Relaxed surfaces of Ta2Pt3Se4S4 (Pbam)

Miller indices refer to the conventional cell with roughly a = 15.2 Å, b = 10.6 Å, c = 3.4 Å. A slab's termination, or an adsorbate's site, needn't be the most stable one. Unless it was free, the lattice is the bulk crystal's, which may come from another functional.

A (110) slab (12 Pt, 16 S, 16 Se and 8 Ta atoms), relaxed in r2SCAN+rVV10:
52
Lattice="3.5084 0 0 0 18.3625 0 0 0 33.7734" pbc="T T F"
Pt 0 0.231 7.492
S 1.754 17.036 7.652
S 1.754 1.768 7.799
Ta 1.754 0.123 9.662
S 1.754 4.99 9.782
Se 0 7.911 10.502
Se 0 16.825 10.63
Se 0 1.719 10.761
Pt 0 4.284 11.204
Se 0 11.336 11.461
Ta 1.754 6.441 11.757
S 1.754 14.136 12.243
Pt 0 0.037 12.514
Pt 0 9.194 12.61
S 1.754 4.213 12.788
Ta 1.754 11.927 13.322
Se 0 6.985 13.617
Pt 0 14.109 13.829
Se 0 16.7 14.249
Se 0 1.577 14.441
Se 0 10.516 14.671
S 1.754 13.435 15.268
Ta 1.754 18.253 15.42
Pt 0 6.46 16.154
S 1.754 4.875 16.315
S 1.754 7.975 16.637
S 1.754 16.507 17.136
S 1.754 1.245 17.458
Pt 0 18.023 17.619
Ta 1.754 6.23 18.353
S 1.754 11.047 18.505
Se 0 13.967 19.103
Se 0 4.543 19.332
Se 0 7.783 19.525
Pt 0 10.374 19.944
Se 0 17.498 20.156
Ta 1.754 12.555 20.451
S 1.754 1.907 20.986
Pt 0 15.289 21.164
Pt 0 6.083 21.259
S 1.754 10.347 21.53
Ta 1.754 18.042 22.017
Se 0 13.146 22.312
Pt 0 1.836 22.569
Se 0 4.401 23.012
Se 0 7.658 23.144
Se 0 16.572 23.271
S 1.754 1.131 23.991
Ta 1.754 5.998 24.112
S 1.754 4.353 25.974
S 1.754 7.447 26.122
Pt 0 5.889 26.282

A (100) slab (6 Pt, 8 S, 8 Se and 4 Ta atoms), relaxed in r2SCAN+rVV10:
26
Lattice="3.5084 0 0 0 10.601 0 0 0 30.7674" pbc="T T F"
S 1.754 7.768 7.507
Pt 0 6.63 8.582
Se 0 10.184 9.236
S 1.754 5.865 9.944
Ta 1.754 8.358 9.917
Se 0 2.45 11.452
Pt 0 10.578 11.641
Se 0 8.143 11.84
Ta 1.754 2.308 13.395
S 1.754 4.753 13.463
Se 0 0.468 14.02
Pt 0 3.982 14.854
S 1.754 8.019 14.955
S 1.754 2.719 15.812
Pt 0 9.283 15.913
Se 0 5.769 16.747
S 1.754 10.054 17.304
Ta 1.754 7.608 17.372
Se 0 2.843 18.928
Pt 0 5.278 19.126
Se 0 7.751 19.315
S 1.754 0.564 20.823
Ta 1.754 3.058 20.85
Se 0 4.884 21.532
Pt 0 1.329 22.186
S 1.754 2.468 23.261

A (010) slab (6 Pt, 8 S, 8 Se and 4 Ta atoms), relaxed in r2SCAN+rVV10:
26
Lattice="3.5084 0 0 0 14.9934 0 0 0 29.7028" pbc="T T F"
S 1.754 1.938 7.478
Pt 0 3.263 8.311
S 1.754 4.28 9.5
Se 0 14.922 9.67
Ta 1.754 1.837 9.955
Se 0 2.424 11.802
Pt 0 0.014 12.124
Se 0 12.581 12.393
S 1.754 5.575 12.977
Pt 0 4.189 13.746
Ta 1.754 13.145 14.268
Se 0 0.075 14.563
S 1.754 10.728 14.69
S 1.754 3.232 15.013
Se 0 7.571 15.14
Ta 1.754 5.648 15.435
Pt 0 11.686 15.957
S 1.754 13.072 16.726
Se 0 5.084 17.31
Pt 0 7.51 17.579
Se 0 9.921 17.901
Ta 1.754 9.333 19.748
Se 0 7.425 20.032
S 1.754 11.777 20.203
Pt 0 10.759 21.392
S 1.754 9.435 22.225

A (210) slab (12 Pt, 16 S, 16 Se and 8 Ta atoms), relaxed in r2SCAN+rVV10 with the first 28 atoms held:
52
Lattice="3.5084 0 0 0 25.9678 0 0 0 30.9845" pbc="T T F"
Pt 0 0 12.432
Pt 0 7.273 13.623
S 1.754 8.86 13.571
S 1.754 21.941 13.64
Se 0 2.109 13.719
Se 0 19.061 13.816
Se 0 15.395 13.933
S 1.754 12.372 14.248
S 1.754 5.836 14.31
Se 0 24.971 14.64
Ta 1.754 0.86 15.207
Pt 0 22.42 15.152
Ta 1.754 20.215 15.378
Pt 0 17.312 15.492
Ta 1.754 14.409 15.606
Ta 1.754 7.795 15.778
Pt 0 12.203 15.832
Se 0 9.652 16.344
S 1.754 2.819 16.674
S 1.754 22.251 16.737
Se 0 19.228 17.052
Se 0 15.562 17.168
Se 0 6.547 17.266
S 1.754 12.683 17.345
Pt 0 1.382 17.362
S 1.754 25.764 17.414
Pt 0 8.655 18.553
S 1.754 4.628 19.76
S 1.754 0.232 7.446
Pt 0 24.646 7.629
S 1.754 23.219 8.265
Ta 1.754 25.227 9.733
Se 0 1.129 10.27
Se 0 23.9 11.143
Se 0 10.77 19.799
Se 0 1.741 19.924
Se 0 24.058 20.003
S 1.754 21.099 20.22
Se 0 7.666 20.783
Pt 0 5.091 21.277
Ta 1.754 9.541 21.291
Ta 1.754 2.875 21.49
Pt 0 25.929 21.576
Ta 1.754 23.108 21.689
Pt 0 20.93 21.775
S 1.754 11.59 22.684
S 1.754 4.907 22.856
Se 0 1.868 23.155
S 1.754 21.232 23.313
Se 0 24.207 23.301
Pt 0 10.176 23.36
S 1.754 8.627 23.601

A (211) slab (24 Pt, 32 S, 32 Se and 16 Ta atoms), relaxed in r2SCAN+rVV10 with the first 40 atoms held:
104
Lattice="11.1665 0 0 2.2046 16.4066 0 0 0 26.9063" pbc="T T F"
S 2.175 10.487 11.228
S 8.309 14.659 11.259
Ta 2.739 1.999 11.705
Pt 0 0 11.847
Ta 8.873 6.293 11.79
Ta 4.498 10.114 11.903
Ta 10.632 14.408 11.989
S 5.062 1.748 12.434
Pt 8.495 12.612 12.439
Se 6.572 5.295 12.535
S 11.196 5.919 12.466
Se 4.545 15.94 12.487
Se 3.794 7.689 12.593
S 3.124 4.155 12.802
S 4.113 12.374 12.768
Se 0.438 2.115 12.945
Pt 9.908 4.071 13.2
Pt 6.134 7.527 13.369
Pt 2.361 10.983 13.538
Se 11.831 12.939 13.792
S 9.145 10.899 13.935
S 8.156 2.68 13.969
Se 8.474 7.365 14.144
Se 5.697 9.76 14.202
Pt 3.774 2.442 14.298
S 12.239 9.135 14.272
S 7.207 13.306 14.303
Se 9.929 15.521 14.251
Ta 1.637 0.647 14.749
Ta 7.771 4.94 14.834
Ta 3.396 8.762 14.947
Pt 12.269 15.054 14.891
Ta 9.53 13.055 15.033
S 3.959 0.395 15.478
S 10.094 4.567 15.509
Pt 7.393 11.26 15.483
Se 3.442 14.587 15.531
Se 5.47 3.942 15.579
Se 2.692 6.337 15.637
S 2.021 2.803 15.846
S 5.008 3.544 7.022
Se 10.127 9.248 7.14
Se 2.694 15.828 7.161
S 10.115 5.393 7.937
Se 7.766 12.505 7.89
S 11.338 13.633 7.854
Se 10.164 1.729 8.177
S 3.541 12.42 8.158
S 9.47 16.111 8.315
Pt 4.245 14.588 8.421
Pt 6.078 4.918 8.605
Pt 1.333 1.145 8.709
Ta 10.15 7.612 8.753
Ta 11.71 15.756 8.825
Ta 3.805 3.204 8.912
Ta 5.785 11.914 9.001
Se 4.946 9.347 9.414
Pt 9.595 13.991 9.378
Se 3.721 0.764 9.527
Se 7.559 6.646 9.488
S 1.119 7.258 9.523
Se 1.466 3.393 9.76
S 4.258 5.47 9.758
Pt 10.942 5.374 10.171
S 5.407 13.831 10.271
Pt 7.112 8.826 10.464
Pt 3.495 12.407 10.58
Se 12.905 14.322 10.728
S 9.19 4.003 10.943
S 10.212 12.254 10.866
Se 9.499 8.694 11.064
Se 8.851 0.441 11.197
Se 6.834 11.102 11.226
Pt 4.878 3.818 11.273
S 3.007 11.023 15.818
Pt 5.252 6.388 15.944
Se 10.519 0.717 16.015
Pt 8.748 2.644 16.174
S 6.761 1.338 16.437
Pt 1.344 9.559 16.618
Se 10.678 11.487 16.818
Se 4.853 8.424 17.201
Pt 2.651 1.018 17.348
Se 7.36 5.81 17.272
S 6.115 11.885 17.318
S 11.367 7.57 17.362
Se 8.724 14.508 17.517
Pt 4.241 4.694 17.723
Ta 6.574 3.224 17.797
Ta 8.492 12.034 17.884
Ta 2.746 15.621 17.88
Ta 2.418 7.394 17.973
Pt 6.717 9.814 17.994
Pt 11.047 13.614 18.031
Pt 7.794 0.392 18.236
S 5.016 15.305 18.384
S 8.743 2.496 18.613
Se 2.214 13.205 18.564
S 2.296 9.562 18.813
S 0.893 1.33 18.877
Se 4.433 2.53 18.854
Se 11.665 15.524 19.426
Se 2.904 5.617 19.563
S 8.258 10.563 19.592

A (211) slab (24 Pt, 32 S, 32 Se and 16 Ta atoms), relaxed in r2SCAN+rVV10 with the first 40 atoms held:
104
Lattice="11.1665 0 0 2.2046 16.4066 0 0 0 26.9063" pbc="T T F"
S 2.175 10.487 11.228
S 8.309 14.659 11.259
Ta 2.739 1.999 11.705
Pt 0 0 11.847
Ta 8.873 6.293 11.79
Ta 4.498 10.114 11.903
Ta 10.632 14.408 11.989
S 5.062 1.748 12.434
Pt 8.495 12.612 12.439
Se 6.572 5.295 12.535
S 11.196 5.919 12.466
Se 4.545 15.94 12.487
Se 3.794 7.689 12.593
S 3.124 4.155 12.802
S 4.113 12.374 12.768
Se 0.438 2.115 12.945
Pt 9.908 4.071 13.2
Pt 6.134 7.527 13.369
Pt 2.361 10.983 13.538
Se 11.831 12.939 13.792
S 9.145 10.899 13.935
S 8.156 2.68 13.969
Se 8.474 7.365 14.144
Se 5.697 9.76 14.202
Pt 3.774 2.442 14.298
S 12.239 9.135 14.272
S 7.207 13.306 14.303
Se 9.929 15.521 14.251
Ta 1.637 0.647 14.749
Ta 7.771 4.94 14.834
Ta 3.396 8.762 14.947
Pt 12.269 15.054 14.891
Ta 9.53 13.055 15.033
S 3.959 0.395 15.478
S 10.094 4.567 15.509
Pt 7.393 11.26 15.483
Se 3.442 14.587 15.531
Se 5.47 3.942 15.579
Se 2.692 6.337 15.637
S 2.021 2.803 15.846
S 5.097 3.478 7.033
Se 10.011 9.171 7.081
Se 2.682 15.828 7.142
S 10.063 5.332 7.941
Se 7.762 12.511 7.887
S 11.339 13.621 7.853
Se 10.165 1.714 8.177
S 3.534 12.401 8.154
S 9.473 16.109 8.314
Pt 4.208 14.581 8.42
Pt 6.14 4.925 8.557
Pt 1.327 1.121 8.722
Ta 10.086 7.568 8.73
Ta 11.714 15.738 8.824
Ta 3.867 3.199 8.915
Ta 5.78 11.922 8.997
Se 4.95 9.354 9.417
Pt 9.591 13.992 9.376
Se 3.715 0.755 9.527
Se 7.573 6.667 9.5
S 1.077 7.239 9.478
Se 1.499 3.386 9.734
S 4.329 5.467 9.737
Pt 10.929 5.356 10.164
S 5.397 13.84 10.263
Pt 7.107 8.837 10.484
Pt 3.492 12.405 10.578
Se 12.905 14.32 10.732
S 9.184 3.996 10.948
S 10.212 12.255 10.864
Se 9.503 8.691 11.052
Se 8.852 0.44 11.193
Se 6.829 11.116 11.224
Pt 4.891 3.803 11.269
S 3.006 11.024 15.818
Pt 5.25 6.386 15.946
Se 10.519 0.718 16.014
Pt 8.747 2.643 16.174
S 6.761 1.336 16.44
Pt 1.344 9.556 16.618
Se 10.677 11.479 16.815
Se 4.849 8.42 17.202
Pt 2.649 1.023 17.348
Se 7.36 5.809 17.273
S 6.123 11.874 17.319
S 11.371 7.566 17.358
Se 8.739 14.499 17.518
Pt 4.244 4.692 17.725
Ta 6.575 3.225 17.797
Ta 8.496 12.02 17.893
Ta 2.745 15.622 17.878
Ta 2.424 7.391 17.975
Pt 6.724 9.805 17.99
Pt 11.059 13.602 18.029
Pt 7.794 0.389 18.236
S 5.012 15.315 18.395
S 8.743 2.493 18.613
Se 2.225 13.199 18.557
S 2.293 9.559 18.814
S 0.89 1.336 18.874
Se 4.434 2.526 18.853
Se 11.668 15.517 19.422
Se 2.906 5.614 19.565
S 8.264 10.549 19.598

A (201) slab (24 Pt, 32 S, 32 Se and 16 Ta atoms), relaxed in r2SCAN+rVV10 with the first 42 atoms held:
104
Lattice="10.601 0 0 0 16.554 0 0 0 27.4412" pbc="T T F"
Pt 9.275 3.867 11.429
Pt 6.626 12.144 11.429
Se 5.761 4.636 11.789
Se 10.14 12.913 11.789
Ta 2.304 0.859 11.958
S 4.751 0.919 11.986
Ta 2.996 9.136 11.958
S 0.549 9.196 11.986
S 8.01 2.256 12.612
S 7.891 10.533 12.612
Se 2.836 6.639 12.726
Se 2.465 14.916 12.726
Pt 5.301 6.79 12.797
Pt 0 15.067 12.797
Se 7.765 6.941 12.868
Se 8.136 15.218 12.868
S 2.71 3.047 12.982
S 2.591 11.324 12.982
Ta 7.605 4.444 13.636
S 10.052 4.384 13.608
S 5.85 12.661 13.608
Ta 8.297 12.721 13.636
Se 0.461 0.667 13.805
Se 4.84 8.944 13.805
Pt 3.975 1.436 14.165
Pt 1.326 9.713 14.165
Pt 9.275 2.38 14.607
Pt 6.626 10.657 14.607
Se 5.761 3.148 14.966
Se 10.14 11.425 14.966
Ta 2.996 7.649 15.136
Ta 2.304 15.926 15.136
S 0.549 7.709 15.164
S 4.751 15.986 15.164
S 8.01 0.768 15.789
S 7.891 9.045 15.789
Se 2.836 5.152 15.904
Se 2.465 13.429 15.904
Pt 5.301 5.303 15.975
Se 7.765 5.454 16.045
Pt 0 13.58 15.975
Se 8.136 13.731 16.045
Se 1.099 3.537 6.765
Se 4.201 11.814 6.765
Se 6.079 6.185 8.162
Se 9.822 14.462 8.162
Pt 10.253 4.299 8.482
Pt 5.648 12.576 8.482
S 4.443 2.952 8.683
S 0.858 11.229 8.683
Ta 2.004 2.762 8.911
Pt 4.068 5.203 8.867
Ta 3.296 11.039 8.911
Pt 1.232 13.48 8.867
S 8.174 3.8 9.326
S 7.728 12.077 9.326
Se 2.442 0.1 9.354
Se 2.859 8.378 9.354
Se 8.095 0.048 9.603
Pt 5.335 8.039 9.573
Se 7.807 8.325 9.603
Pt 10.566 16.316 9.573
S 10.018 5.798 10.231
S 5.884 14.075 10.231
S 2.34 4.623 10.288
S 2.96 12.9 10.288
Ta 7.586 5.996 10.358
Ta 8.315 14.273 10.358
Se 0.311 1.939 10.687
Se 4.99 10.216 10.687
Pt 3.879 2.955 11.027
Pt 1.422 11.232 11.027
S 2.706 1.56 16.166
S 2.595 9.837 16.166
S 10.046 2.886 16.774
Ta 7.574 2.969 16.822
S 5.855 11.163 16.774
Ta 8.327 11.246 16.822
Se 4.822 7.403 17.044
Se 0.478 15.68 17.044
Pt 1.311 8.218 17.329
Pt 3.989 16.495 17.329
Pt 9.303 0.892 17.754
Pt 6.598 9.169 17.754
Se 5.669 1.786 18.24
S 0.504 6.125 18.151
Se 10.233 10.063 18.24
S 4.796 14.402 18.151
Ta 2.802 6.171 18.374
Ta 2.499 14.448 18.374
Pt 5.116 4.044 18.84
Pt 0.185 12.321 18.84
S 8.128 7.645 18.949
S 7.774 15.922 18.949
Se 7.503 4.076 19.24
Se 8.399 12.353 19.24
S 2.66 0.013 19.322
S 2.641 8.29 19.322
Ta 7.832 1.533 19.692
Ta 8.069 9.81 19.692
S 10.077 1.77 19.93
S 5.824 10.047 19.93
Se 3.209 4.557 20.147
Se 2.092 12.834 20.147

A (121) slab (24 Pt, 32 S, 32 Se and 16 Ta atoms), relaxed in r2SCAN+rVV10 with the first 41 atoms held:
104
Lattice="12.7128 0 0 1.9364 15.2761 0 0 0 26.4937" pbc="T T F"
Ta 5.403 9.618 10.902
S 11.421 11.175 10.977
S 5.065 12.032 11.145
Se 14.265 12.99 11.106
Pt 5.251 3.307 11.711
Se 10.348 7.821 11.743
Pt 3.042 10.945 11.712
Ta 11.759 13.503 11.66
Pt 0 0 11.811
Pt 11.608 4.331 11.911
Se 4.301 7.455 11.88
Pt 9.398 11.969 11.911
Ta 2.89 1.773 11.963
Se 0.384 2.286 12.516
S 9.584 3.244 12.478
S 1.426 9.382 12.46
S 3.228 4.102 12.645
Ta 9.246 5.658 12.721
Se 6.741 4.975 13.041
Se 3.992 14.852 13.115
Pt 6.356 7.358 13.247
S 7.783 13.136 13.193
S 4.93 1.58 13.301
Se 10.657 15.14 13.379
Se 5.972 9.741 13.453
Ta 3.467 9.058 13.773
S 9.485 10.614 13.849
S 11.287 5.334 14.033
S 3.129 11.472 14.016
Se 12.328 12.43 13.977
Ta 9.823 12.943 14.531
Pt 3.315 2.747 14.583
Se 8.412 7.261 14.614
Pt 13.818 10.385 14.583
Pt 12.713 14.716 14.683
Ta 0.953 1.213 14.834
Pt 9.671 3.77 14.782
Se 2.365 6.894 14.751
Pt 7.462 11.408 14.783
S 7.648 2.683 15.349
Se 11.161 1.726 15.388
S 6.337 11.104 6.916
Se 0.332 0.156 7.146
Se 11.297 6.756 7.467
Se 9.799 11.023 7.487
S 11.727 14.274 7.504
Se 3.518 13.37 7.931
Pt 10.076 8.714 8.102
S 13.319 11.565 8.237
Ta 7.774 9.848 8.29
S 4.521 4.583 8.513
Ta 13.694 13.821 8.678
S 2.847 5.862 8.795
Pt 5.177 11.455 8.817
Pt 1.922 0.252 9.011
Se 6.204 7.936 8.987
Pt 11.313 12.512 9.041
Ta 4.726 2.397 9.409
Pt 0.963 4.733 9.361
Se 2.151 2.589 9.541
Pt 6.584 4.27 9.466
S 11.497 3.823 9.585
S 3.445 10.064 9.551
Ta 11.116 6.196 9.787
Se 4.045 0.042 10.231
Se 8.567 5.592 10.155
S 6.94 2.161 10.32
S 9.706 13.699 10.323
Se 10.748 0.336 10.41
Pt 8.263 7.991 10.426
Se 7.867 10.415 10.687
S 13.099 6.085 11.118
S 12.29 8.652 15.278
S 1.312 3.566 15.501
Ta 7.313 5.095 15.597
Se 4.809 4.299 15.742
Pt 4.425 6.659 16.122
S 5.766 12.564 16.144
Se 1.992 14.379 16.058
S 3.006 1.028 16.172
Se 8.715 14.665 16.317
Se 4.124 9.051 16.388
Ta 1.51 8.482 16.655
S 9.363 4.738 16.902
S 13.87 10.871 16.928
Pt 6.107 10.433 16.968
Se 10.544 12.127 16.971
Pt 11.686 9.968 17.073
Ta 7.973 12.317 17.084
Pt 1.407 2.24 17.453
Pt 7.822 3.099 17.603
S 9.804 8.828 17.59
Pt 10.868 14.459 17.554
Se 6.387 6.463 17.684
Ta 11.753 0.861 17.847
S 8.15 10.09 17.91
Ta 5.138 4.228 18.15
S 12.117 3.131 18.305
S 5.926 2.112 18.491
Se 1.034 7.208 18.507
Se 9.286 1.315 18.708
Se 2.956 4.013 18.942
S 1.054 0.486 18.98
Se 12.691 14.183 19.135

A (211) slab (24 Pt, 32 S, 32 Se and 16 Ta atoms), relaxed in r2SCAN+rVV10 with the first 44 atoms held:
104
Lattice="11.1665 0 0 2.2046 16.4066 0 0 0 29.047" pbc="T T F"
Se 4.897 9.041 11.859
S 5.215 13.726 12.034
S 4.226 5.508 12.068
Se 1.54 3.467 12.211
Pt 11.01 5.423 12.466
Pt 7.237 8.879 12.634
Pt 3.463 12.336 12.803
Se 12.933 14.292 13.058
S 9.258 4.033 13.235
S 10.247 12.251 13.201
Se 9.577 8.717 13.41
Se 8.826 0.467 13.516
S 2.175 10.487 13.538
Se 6.799 11.112 13.468
Pt 4.876 3.794 13.564
S 8.309 14.659 13.569
Ta 2.739 1.999 14.014
Ta 8.873 6.293 14.1
Pt 0 0 14.156
Ta 4.498 10.114 14.213
Ta 10.632 14.408 14.298
S 5.062 1.748 14.744
Pt 8.495 12.612 14.749
Se 6.572 5.295 14.845
S 11.196 5.919 14.775
Se 4.545 15.94 14.796
Se 3.794 7.689 14.903
S 3.124 4.155 15.112
S 4.113 12.374 15.078
Se 0.438 2.115 15.255
Pt 9.908 4.071 15.509
Pt 6.134 7.527 15.678
Pt 2.361 10.983 15.847
Se 11.831 12.939 16.102
S 9.145 10.899 16.245
S 8.156 2.68 16.279
Se 8.474 7.365 16.454
Se 5.697 9.76 16.512
Pt 3.774 2.442 16.608
S 12.239 9.135 16.581
S 7.207 13.306 16.613
Se 9.929 15.521 16.56
Ta 1.637 0.647 17.058
Ta 7.771 4.94 17.144
S 4.294 12.932 7.484
Ta 6.393 12.84 8.354
Se 9.574 8.321 8.661
Se 6.165 10.272 8.819
S 6.474 15.023 9.076
S 4.937 3.684 9.294
Pt 8.398 10.173 9.794
Pt 4.526 13.723 9.805
Se 2.912 15.719 9.824
Se 10.832 9.855 9.974
S 10.27 5.394 10.222
S 11.423 13.612 10.206
Se 10.189 1.69 10.425
Se 7.987 12.456 10.414
S 3.28 11.874 10.517
S 9.54 16.096 10.611
Pt 6.05 4.998 10.875
Pt 1.318 1.295 11.134
Ta 10.12 7.577 11.083
Ta 5.648 11.465 11.147
Ta 3.829 3.231 11.23
Ta 11.792 15.74 11.197
Pt 9.649 14.008 11.705
Se 3.688 0.803 11.833
Se 7.63 6.655 11.78
S 1.127 7.32 11.841
Pt 12.272 15.063 17.083
Ta 3.291 8.685 17.338
Ta 9.505 13.042 17.406
Pt 7.338 11.287 17.673
S 10.109 4.537 17.808
Se 2.618 6.292 17.858
Se 3.393 14.631 17.882
S 3.878 0.498 18.018
S 1.968 2.861 18.131
Se 5.479 3.95 18.055
Se 10.501 0.703 18.207
S 3.029 11.046 18.235
Pt 8.892 2.639 18.467
Pt 4.96 6.292 18.541
Pt 12.13 10.101 18.639
Pt 5.254 10.352 19.082
S 7.526 9.599 19.439
Se 7.248 6.22 19.473
Se 10.362 11.574 19.499
Se 8.561 14.248 19.645
Pt 2.312 1.156 19.698
Se 4.093 8.269 19.743
S 7.2 1.397 19.818
Ta 7.554 11.932 20.027
Ta 7.337 3.752 20.099
Pt 10.983 13.852 20.132
Ta 2.589 15.585 20.243
Pt 9.252 1.812 20.944
Se 2.06 13.245 20.913
S 5.539 11.872 21.03
S 4.778 15.569 20.951
S 0.487 1.421 21.342
S 9.184 4.133 21.361
Se 11.514 15.808 21.524

A (101) slab (24 Pt, 32 S, 32 Se and 16 Ta atoms), relaxed in r2SCAN+rVV10 with the first 39 atoms held:
104
Lattice="10.601 0 0 0 15.3984 0 0 0 28.1993" pbc="T T F"
Se 10.14 13.082 11.629
S 10.052 5.912 11.753
Ta 7.605 5.977 11.768
Se 2.465 15.236 12.133
Pt 0 0 12.171
Se 8.136 0.162 12.209
Ta 2.996 9.422 12.574
S 0.549 9.487 12.589
Se 0.461 2.316 12.713
Pt 3.975 3.142 12.906
S 7.891 10.923 12.926
Pt 9.275 4.157 13.144
S 2.591 11.774 13.125
Se 5.761 4.983 13.337
S 5.85 13.211 13.461
Ta 8.297 13.276 13.476
Se 2.836 7.137 13.841
Pt 5.301 7.3 13.879
Se 7.765 7.462 13.917
Ta 2.304 1.323 14.282
S 4.751 1.388 14.297
Se 4.84 9.616 14.421
S 8.01 2.825 14.634
Pt 1.326 10.442 14.614
S 2.71 3.676 14.833
Pt 6.626 11.457 14.852
Se 10.14 12.283 15.045
S 10.052 5.112 15.169
Ta 7.605 5.177 15.184
Se 2.465 14.437 15.549
Pt 0 14.599 15.587
Se 8.136 14.761 15.625
Ta 2.996 8.622 15.99
S 0.549 8.687 16.005
Se 0.461 1.517 16.129
Pt 3.975 2.343 16.322
S 7.891 10.124 16.342
S 2.591 10.975 16.541
Pt 9.275 3.358 16.56
Se 4.215 10.968 6.932
S 4.751 2.502 7.554
Ta 2.506 2.775 7.745
S 7.911 4.406 7.792
S 2.548 5.057 7.834
Se 9.88 13.888 7.792
Pt 5.678 12.061 8.44
S 10.121 6.895 8.48
Se 2.206 0.305 8.597
Ta 7.872 6.575 8.551
Se 7.913 0.851 8.707
Pt 1.394 13.147 8.685
Pt 10.35 0.655 8.782
S 0.857 10.902 8.924
Ta 3.289 10.667 9.198
Se 0.353 2.958 9.29
S 7.752 11.778 9.393
Pt 3.99 3.853 9.461
Pt 9.339 4.917 9.734
S 5.888 13.89 9.846
Se 5.71 5.78 9.872
Ta 8.31 14.152 9.932
Se 2.844 8.224 10.178
S 3.02 12.748 10.226
Pt 5.283 8.082 10.49
Se 7.73 8.28 10.497
Ta 2.259 2.051 10.862
S 4.739 2.161 10.9
Se 4.941 10.373 11.147
S 8.037 3.618 11.194
Pt 1.418 11.314 11.24
S 2.713 4.43 11.35
Pt 6.68 12.305 11.441
Se 5.8 4.154 16.702
S 5.864 12.384 16.879
Ta 8.334 12.47 16.935
Pt 5.368 6.523 17.054
Se 2.916 6.319 17.25
Se 7.814 6.683 17.264
Ta 2.321 0.466 17.8
S 4.762 0.772 17.929
Se 4.834 8.746 17.867
Pt 1.34 9.605 18.017
S 8.23 1.976 18.123
Pt 6.592 10.609 18.247
S 2.693 2.873 18.262
Se 10.232 11.494 18.503
Ta 7.515 4.36 18.637
S 9.874 4.604 18.575
Pt 0.115 13.844 18.83
Se 2.587 13.711 18.988
Se 8.27 14.018 19.087
S 0.556 7.718 19.224
Pt 4.731 2.612 19.353
Pt 9.91 2.52 19.486
Ta 2.836 7.766 19.456
S 8.068 9.325 19.713
Se 0.623 0.586 19.842
S 2.694 10.031 19.951
Ta 8.087 11.607 20.028
Se 6.616 6.167 20.159
S 5.828 11.831 20.21
Se 6.556 3.094 20.795
Pt 4.828 4.811 20.878
Se 3.177 6.46 21.497

A (111) slab (24 Pt, 32 S, 32 Se and 16 Ta atoms), relaxed in r2SCAN+rVV10:
104
Lattice="11.1665 0 0 1.1023 15.3589 0 0 0 30.024" pbc="T T F"
S 3.264 10.855 7.471
S 4.603 2.554 8.118
Ta 5.374 10.842 8.33
S 5.528 13.106 8.703
Se 9.966 0.832 8.972
Se 1.894 13.908 9.148
Se 4.986 8.406 9.204
Pt 5.783 4.231 9.271
Se 0.99 3.313 9.42
Pt 3.549 12.011 9.629
Se 7.508 5.804 9.765
Pt 1.088 0.887 9.855
S 10.435 11.862 9.882
S 8.455 14.347 9.941
Ta 3.348 2.86 9.954
Pt 7.195 8.182 10.246
Se 7.045 10.624 10.349
Ta 10.766 14.132 10.42
S 4.143 5.124 10.463
S 2.289 10.332 10.671
Se 9.609 8.091 10.79
Se 3.291 0.549 10.946
Ta 4.648 10.001 11.31
Pt 8.686 12.463 11.318
S 9.589 3.862 11.642
Pt 0.744 4.314 11.663
S 4.278 12.402 11.807
Ta 8.833 6.174 12.052
Pt 4.644 3.714 12.236
Se 9.051 0.315 12.489
Se 3.815 7.79 12.471
Se 12.026 13.122 12.552
Pt 2.527 11.193 12.844
S 7.355 13.432 13.015
Ta 2.571 1.788 13.071
S 2.581 4.223 13.106
Se 6.508 5.279 13.053
S 11.113 5.991 13.074
S 9.372 11.042 13.118
Pt 6.102 7.656 13.364
Pt 1.25 15.346 13.398
Se 5.839 10.036 13.672
Ta 9.692 13.417 13.699
S 4.871 1.96 13.786
S 1.23 9.511 13.857
Pt 9.769 4.276 13.984
Se 8.398 7.595 14.237
Se 0.297 2.228 14.262
Se 3.485 14.986 14.393
Pt 7.611 11.675 14.539
Ta 3.531 9.258 14.606
S 8.013 3.004 14.937
S 3.154 11.633 15.087
Ta 7.635 5.378 15.418
Pt 3.555 2.962 15.485
Se 8.784 15.01 15.631
Se 2.768 7.042 15.787
Se 10.87 12.409 15.762
Pt 1.398 10.361 16.04
S 9.936 5.126 16.167
S 6.296 12.677 16.238
Ta 1.474 1.22 16.325
Se 5.327 4.601 16.352
Pt 11.019 14.649 16.626
Pt 5.064 6.981 16.66
S 1.794 3.594 16.906
S 11.22 8.646 16.95
S 8.585 10.414 16.918
S 3.812 1.205 17.009
Se 4.658 9.358 16.971
Ta 8.596 12.849 16.953
Pt 8.64 3.443 17.18
Se 10.307 1.514 17.472
Se 2.115 14.321 17.535
Se 7.351 6.847 17.553
Pt 6.522 10.923 17.788
Ta 2.333 8.463 17.972
S 6.889 2.234 18.217
Pt 10.422 10.323 18.361
S 1.577 10.775 18.382
Pt 2.481 2.173 18.706
Ta 6.519 4.636 18.714
Se 7.875 14.088 19.078
Se 1.557 6.545 19.234
S 8.878 4.304 19.353
Ta 0.4 0.505 19.605
S 7.024 9.513 19.561
Se 4.121 4.012 19.675
Pt 3.971 6.454 19.778
S 2.711 0.29 20.083
S 0.731 2.774 20.142
Ta 7.818 11.776 20.07
Pt 10.079 13.749 20.169
Se 3.659 8.832 20.259
Pt 7.617 2.626 20.395
Se 10.177 11.324 20.604
Se 6.181 6.231 20.82
Pt 5.383 10.405 20.753
Se 9.273 0.728 20.876
Se 1.201 13.805 21.052
S 5.638 1.531 21.321
Ta 5.793 3.795 21.694
S 6.564 12.083 21.906
S 7.903 3.781 22.553
